Relaxed structures: Im-3m W(110) on I41/amd Mo2N(001)

8 cells of W(110) on 3 of Mo2N(001), with [001] along [110]; the film is strained by +1.0% and −4.8% in the plane and +1.6% along its normal. The learned potential PET-MAD placed the film on the substrate, for up to three pairs of terminations. DFT then relaxed up to 6 Å on each side of the interface, with the rest of the substrate held and the rest of the film rigid, and the same atoms of each slab alone.

The interface (Mo36N18W48), relaxed in r2SCAN+rVV10:
102
Lattice="4.2552 4.2552 0 -8.5105 4.2552 0 0 0 38.4" pbc="T T F"
N -0.026 2.052 7.333
N -4.282 6.308 7.333
N -0.026 6.308 7.333
Mo -2.152 2.256 7.628
Mo 2.103 2.256 7.628
Mo -2.152 6.512 7.628
Mo -4.269 4.224 7.675
Mo -0.014 4.224 7.675
Mo -4.269 8.479 7.675
Mo -6.406 4.263 9.384
Mo -2.151 4.263 9.384
Mo 2.104 4.263 9.384
Mo -0.03 2.08 9.502
Mo -4.285 6.335 9.502
Mo -0.03 6.335 9.502
N -2.166 2.107 9.624
N 2.089 2.107 9.624
N -2.166 6.362 9.624
Mo -0.034 0.022 11.429
Mo -4.289 4.278 11.429
Mo -0.034 4.278 11.429
N -6.433 4.256 11.51
N -2.178 4.256 11.51
N 2.077 4.256 11.51
Mo -2.111 2.131 11.694
Mo -6.366 6.386 11.694
Mo -2.11 6.386 11.694
Mo -4.246 2.13 13.299
Mo -4.271 6.391 13.337
Mo -0.01 2.121 13.354
N -8.508 4.257 13.542
N -4.266 4.265 13.504
N 0.007 4.25 13.537
Mo -6.399 4.24 13.628
Mo -2.123 4.227 13.602
Mo 2.126 4.259 13.616
Mo -2.133 2.14 15.276
N -0.002 6.357 15.333
N -4.303 6.397 15.403
Mo -2.12 6.377 15.44
N 0.004 2.122 15.451
Mo -4.267 4.256 15.595
Mo 2.103 2.18 15.667
Mo -8.503 4.256 15.68
Mo 0.015 4.263 15.665
N -2.139 2.16 17.276
Mo -6.358 4.217 17.387
Mo -2.207 4.212 17.422
Mo -4.275 2.217 17.45
Mo -4.267 6.19 17.521
N -2.147 6.4 17.536
Mo -0.022 2.169 17.625
Mo 2.18 4.38 17.561
N 2.133 2.153 17.971
W -1.993 6.429 19.642
W -4.074 4.264 19.723
W -6.709 4.939 19.817
W 1.26 3.302 19.884
W -1.353 3.795 19.884
W 0.752 5.91 19.922
W -0.866 1.156 19.97
W -4.59 7.06 19.985
W -2.468 2.77 22.136
W -5.128 3.294 22.059
W -0.344 4.896 22.124
W -2.989 5.418 22.079
W -5.646 5.939 22.133
W -3.509 8.075 22.118
W 0.201 2.231 22.161
W 2.318 4.351 22.182
W -0.864 1.169 24.41
W 1.263 3.294 24.407
W -1.403 3.83 24.396
W -4.058 4.36 24.383
W -6.711 4.888 24.401
W 0.724 5.958 24.394
W -1.93 6.488 24.375
W -4.583 7.014 24.397
W 0.198 2.233 26.658
W -2.461 2.764 26.658
W -5.121 3.296 26.658
W 2.326 4.36 26.658
W -0.334 4.892 26.658
W -2.993 5.424 26.658
W -5.653 5.956 26.658
W -3.525 8.084 26.658
W -0.862 1.171 28.917
W 1.265 3.299 28.917
W -1.394 3.831 28.917
W -4.054 4.362 28.917
W -6.713 4.894 28.917
W 0.733 5.958 28.917
W -1.926 6.49 28.917
W -4.586 7.022 28.917
W 0.201 2.235 31.116
W -2.458 2.767 31.116
W -5.118 3.298 31.116
W 2.329 4.362 31.116
W -0.331 4.894 31.116
W -2.99 5.426 31.116
W -5.649 5.958 31.116
W -3.522 8.086 31.116

The strained slab of Im-3m W(110) alone (W48), relaxed in r2SCAN+rVV10:
48
Lattice="4.2552 4.2552 0 -8.5105 4.2552 0 0 0 25.6" pbc="T T F"
W -0.871 1.155 7.2
W 1.257 3.282 7.2
W -1.402 3.814 7.2
W -4.062 4.346 7.2
W -6.722 4.878 7.2
W 0.725 5.942 7.2
W -1.934 6.474 7.2
W -4.594 7.006 7.2
W 0.193 2.218 9.4
W -2.467 2.75 9.4
W -5.126 3.282 9.4
W 2.32 4.346 9.4
W -0.339 4.878 9.4
W -2.999 5.41 9.399
W -5.658 5.942 9.399
W -3.531 8.069 9.4
W -0.871 1.155 11.677
W 1.257 3.282 11.677
W -1.403 3.814 11.677
W -4.062 4.346 11.677
W -6.722 4.878 11.677
W 0.725 5.942 11.677
W -1.935 6.474 11.677
W -4.594 7.006 11.677
W 0.192 2.218 13.937
W -2.467 2.75 13.937
W -5.127 3.282 13.937
W 2.32 4.346 13.937
W -0.34 4.878 13.937
W -2.999 5.41 13.937
W -5.659 5.942 13.937
W -3.531 8.069 13.937
W -0.868 1.157 16.196
W 1.259 3.284 16.196
W -1.4 3.816 16.196
W -4.06 4.348 16.196
W -6.719 4.88 16.196
W 0.727 5.944 16.196
W -1.932 6.476 16.196
W -4.592 7.008 16.196
W 0.196 2.22 18.396
W -2.464 2.752 18.396
W -5.123 3.284 18.396
W 2.323 4.348 18.396
W -0.336 4.88 18.396
W -2.996 5.412 18.396
W -5.655 5.944 18.396
W -3.528 8.071 18.396
